Relaxed point defects in WPd2 (Immm)

Each is one defect in a periodic cell, named by the atoms that it adds and removes. Nearby atoms may have rearranged, and its site needn't be the most stable one. Unless it was free, the lattice is the bulk crystal's, which may come from another functional.

One Pd vacancy (Pd31W16), relaxed in r2SCAN:
47
Lattice="-5.5076 7.8731 0 -5.5076 -7.8731 0 5.5076 0 8.2058" pbc="T T T"
W -5.508 -3.94 0.008
W -2.754 -3.937 0.009
W -8.27 0 0.008
W -2.745 0 0.008
W 0 0 0.002
W -5.508 3.94 0.008
W -2.754 3.937 0.009
Pd -4.157 -5.955 1.386
Pd -6.892 -1.961 1.364
Pd -4.123 -1.961 1.364
Pd -1.35 -1.918 1.386
Pd -1.35 1.918 1.386
Pd -6.892 1.961 1.364
Pd -4.123 1.961 1.364
Pd -4.157 5.955 1.386
Pd -5.508 -3.944 2.737
Pd -2.754 -3.937 2.737
Pd -5.508 0 2.749
Pd -5.508 3.944 2.737
Pd -2.754 3.937 2.737
Pd -8.332 0 2.757
Pd -2.683 0 2.757
W -6.85 -1.97 4.103
W -4.165 -1.97 4.103
W -1.341 -1.949 4.086
W 1.341 -1.949 4.086
W -1.341 1.949 4.086
W 1.341 1.949 4.086
W -6.85 1.97 4.103
W -4.165 1.97 4.103
Pd -2.754 -3.937 5.442
Pd 0 0 5.37
Pd -2.754 3.937 5.442
Pd 0 -3.931 5.457
Pd -5.508 0 5.489
Pd -2.752 0 5.453
Pd 2.752 0 5.453
Pd 0 3.931 5.457
Pd -1.38 -5.897 6.86
Pd -4.128 -1.976 6.86
Pd -1.374 -1.963 6.85
Pd 1.374 -1.963 6.85
Pd -4.128 1.976 6.86
Pd -1.374 1.963 6.85
Pd 1.374 1.963 6.85
Pd -1.38 5.897 6.86
W 0 0 8.202
